Relaxed point defects in Sc4Ga3Si (Pmm2)

Each is one defect in a periodic cell, named by the atoms that it adds and removes. Nearby atoms may have rearranged, and its site needn't be the most stable one. Unless it was free, the lattice is the bulk crystal's, which may come from another functional.

One Sc vacancy (Ga24Sc31Si8), relaxed in r2SCAN:
63
Lattice="7.6111 8.0923 0 -7.6111 0 -10.1064 -15.2222 16.1846 -20.2128" pbc="T T T"
Ga -19.052 18.136 -28.104
Ga -15.198 22.326 -28.104
Sc -15.213 18.205 -25.255
Sc -11.411 22.276 -25.252
Ga -17.112 16.185 -24.673
Ga -13.319 20.251 -24.705
Ga -15.223 16.185 -23.01
Ga -11.414 20.231 -23.038
Sc -13.319 14.159 -22.424
Sc -13.319 18.21 -22.424
Sc -9.512 18.215 -22.421
Sc -9.516 22.246 -22.421
Sc -15.216 12.143 -20.206
Sc -11.423 12.143 -20.206
Sc -11.442 16.185 -20.168
Sc -7.617 16.185 -20.198
Si -13.319 10.11 -19.623
Si -13.319 14.131 -19.619
Si -9.522 14.158 -19.606
Si -9.522 18.212 -19.606
Ga -11.423 10.128 -18.011
Ga -7.605 14.149 -18.011
Ga -11.441 14.234 -17.998
Ga -7.605 18.22 -18.011
Sc -5.708 20.232 -17.454
Sc -9.514 12.138 -17.44
Sc -9.461 16.185 -17.441
Sc -5.708 16.185 -17.441
Sc -7.617 10.094 -15.145
Sc -7.602 14.165 -15.148
Sc -3.815 14.165 -15.148
Sc -3.815 18.205 -15.148
Ga -9.527 8.092 -14.567
Ga -9.514 12.138 -14.593
Ga -5.708 12.119 -14.599
Ga -5.708 16.185 -14.574
Ga -7.63 8.092 -12.899
Ga -7.613 12.139 -12.932
Ga -3.803 12.139 -12.932
Ga -3.805 16.185 -12.903
Sc -5.708 6.064 -12.334
Sc -5.708 10.121 -12.334
Sc -1.904 10.123 -12.314
Sc -1.901 14.154 -12.314
Sc -7.604 4.042 -10.1
Sc -3.812 4.042 -10.1
Sc -3.8 8.092 -10.092
Sc 0.026 8.092 -10.062
Si -5.708 2.053 -9.513
Si -5.708 6.074 -9.516
Si -1.894 6.065 -9.5
Si -1.894 10.119 -9.5
Ga -3.812 6.057 -7.904
Ga 0.024 10.043 -7.892
Sc -1.903 4.046 -7.334
Sc -1.956 8.092 -7.334
Sc 1.903 12.137 -7.348
Sc -0.005 6.091 -5.039
Sc 3.811 10.094 -5.039
Ga -1.903 4.046 -4.487
Ga 1.903 8.092 -4.424
Ga -0.002 4.046 -2.825
Ga 3.825 8.092 -2.793

One Ga vacancy (Ga23Sc32Si8, net moment 1.7 μB), relaxed in r2SCAN:
63
Lattice="7.6111 8.0923 0 -7.6111 0 -10.1064 -15.2222 16.1846 -20.2128" pbc="T T T"
Ga -19.028 18.2 -28.105
Ga -15.222 22.262 -28.105
Sc -15.226 18.218 -25.255
Sc -11.412 22.246 -25.257
Ga -17.158 16.185 -24.707
Ga -13.319 20.258 -24.682
Ga -15.259 16.185 -23.035
Ga -11.408 20.188 -23.024
Sc -13.319 14.173 -22.433
Sc -13.319 18.196 -22.433
Sc -9.45 18.191 -22.438
Sc -9.578 22.271 -22.438
Sc -11.412 12.147 -20.195
Sc -11.395 16.185 -20.212
Sc -7.615 20.239 -20.195
Si -13.319 10.124 -19.6
Si -13.319 14.173 -19.616
Si -9.504 14.161 -19.615
Si -9.504 18.208 -19.615
Ga -11.417 10.117 -17.995
Ga -11.416 14.169 -17.998
Ga -7.611 14.16 -17.995
Ga -7.611 18.21 -17.995
Sc -9.514 12.138 -17.442
Sc -9.512 16.185 -17.449
Sc -5.708 16.185 -17.45
Sc -5.708 20.242 -17.429
Sc -7.616 10.123 -15.151
Sc -7.615 14.152 -15.149
Sc -3.801 14.152 -15.149
Sc -3.801 18.218 -15.149
Ga -9.48 8.092 -14.6
Ga -9.514 12.138 -14.567
Ga -5.708 12.111 -14.575
Ga -5.708 16.185 -14.579
Ga -7.476 8.092 -12.995
Ga -7.62 12.182 -12.918
Ga -3.797 12.182 -12.918
Ga -3.769 16.185 -12.929
Sc -5.708 5.997 -12.281
Sc -1.967 10.099 -12.332
Sc -5.708 10.187 -12.281
Sc -1.839 14.178 -12.332
Sc -3.801 4.038 -10.089
Sc -7.603 8.092 -10.107
Sc -3.814 8.092 -10.107
Sc -0.021 8.092 -10.105
Sc -0.004 12.13 -10.089
Si -5.708 2.012 -9.51
Si -5.708 6.061 -9.494
Si -1.913 6.069 -9.508
Si -1.913 10.116 -9.508
Ga -3.806 6.067 -7.889
Ga 0 10.107 -7.892
Sc 1.903 8.092 -7.381
Sc -1.903 4.046 -7.335
Sc -1.905 8.092 -7.342
Sc 1.903 12.127 -7.323
Sc -0.005 6.061 -5.045
Sc 3.81 10.123 -5.045
Ga -1.903 4.046 -4.461
Ga 3.671 8.092 -2.889
Ga -0.008 4.003 -2.812

One Si vacancy (Ga24Sc32Si7, net moment 0.1 μB), relaxed in r2SCAN:
63
Lattice="7.6111 8.0923 0 -7.6111 0 -10.1064 -15.2222 16.1846 -20.2128" pbc="T T T"
Ga -19.081 18.208 -28.217
Ga -15.221 22.244 -28.086
Sc -15.228 18.208 -25.261
Sc -11.414 22.251 -25.246
Ga -17.128 16.191 -24.683
Ga -13.319 20.223 -24.678
Ga -15.222 16.201 -23.008
Ga -11.417 20.214 -23.008
Sc -13.319 18.208 -22.46
Sc -13.319 14.174 -22.416
Sc -9.492 18.208 -22.436
Sc -9.514 22.254 -22.425
Sc -11.425 12.148 -20.198
Sc -11.346 16.146 -20.198
Sc -7.603 16.175 -20.198
Sc -7.603 20.24 -20.198
Sc -11.346 20.269 -20.198
Si -13.319 10.115 -19.623
Si -13.319 14.208 -19.607
Si -9.514 14.162 -19.595
Si -9.511 18.208 -19.624
Ga -11.421 10.115 -18.009
Ga -11.418 14.152 -17.98
Ga -7.61 14.171 -17.98
Ga -7.607 18.208 -18.009
Sc -9.499 12.12 -17.445
Sc -9.529 16.203 -17.445
Sc -5.708 16.186 -17.44
Sc -5.708 20.23 -17.44
Sc -11.411 10.115 -15.155
Sc -7.612 10.115 -15.186
Sc -7.614 14.164 -15.139
Sc -3.803 14.164 -15.139
Ga -9.511 8.099 -14.577
Ga -9.511 12.132 -14.577
Ga -5.708 12.138 -14.591
Ga -5.708 16.193 -14.572
Ga -7.604 8.091 -12.921
Ga -7.604 12.14 -12.921
Ga -3.813 12.14 -12.921
Ga -3.806 16.201 -12.902
Sc -5.708 6.057 -12.309
Sc -5.708 10.115 -12.33
Sc -1.924 10.115 -12.329
Sc -1.903 14.162 -12.319
Sc -3.814 8.083 -10.091
Sc -0.071 8.054 -10.092
Sc -0.071 12.177 -10.092
Si -5.708 6.023 -9.501
Si -1.903 6.069 -9.489
Si -1.905 10.115 -9.517
Ga 0.054 10.115 -8.004
Ga -3.806 6.079 -7.873
Sc -1.917 4.028 -7.338
Sc -1.888 8.111 -7.338
Sc 1.903 8.104 -7.326
Sc 1.903 12.127 -7.326
Sc -3.805 2.023 -5.08
Sc -0.002 6.066 -5.033
Ga -1.905 4.039 -4.471
Ga 1.903 8.092 -4.485
Ga 0 4.029 -2.795
Ga 3.798 8.091 -2.814
